Relaxed crystal structures

Cs2CrCl6 (I4/mmm), relaxed in r2SCAN+rVV10:
{"group": "I4/mmm", "cell": {"a": 7.026, "c": 10.388}, "sites": [["Cs", "4d", 0, 0.5, 0.25], ["Cr", "2a", 0, 0, 0], ["Cl", "4e", 0, 0, 0.2244], ["Cl", "8h", 0.23, 0.23, 0]]}

K2CrCl6 (I4/mmm), relaxed in r2SCAN+rVV10:
{"group": "I4/mmm", "cell": {"a": 6.603, "c": 10.06}, "sites": [["K", "4d", 0, 0.5, 0.25], ["Cr", "2a", 0, 0, 0], ["Cl", "4e", 0, 0, 0.2313], ["Cl", "8h", 0.2433, 0.2433, 0]]}

Cs2CrF6 (I4/mmm), relaxed in r2SCAN+rVV10:
{"group": "I4/mmm", "cell": {"a": 6.146, "c": 9.114}, "sites": [["Cs", "4d", 0, 0.5, 0.25], ["Cr", "2a", 0, 0, 0], ["F", "4e", 0, 0, 0.2044], ["F", "8h", 0.2083, 0.2083, 0]]}

Cs2CrCl6 (I4/mmm), relaxed in r2SCAN:
{"group": "I4/mmm", "cell": {"a": 7.15, "c": 10.625}, "sites": [["Cs", "4d", 0, 0.5, 0.25], ["Cr", "2a", 0, 0, 0], ["Cl", "4e", 0, 0, 0.2198], ["Cl", "8h", 0.2261, 0.2261, 0]]}
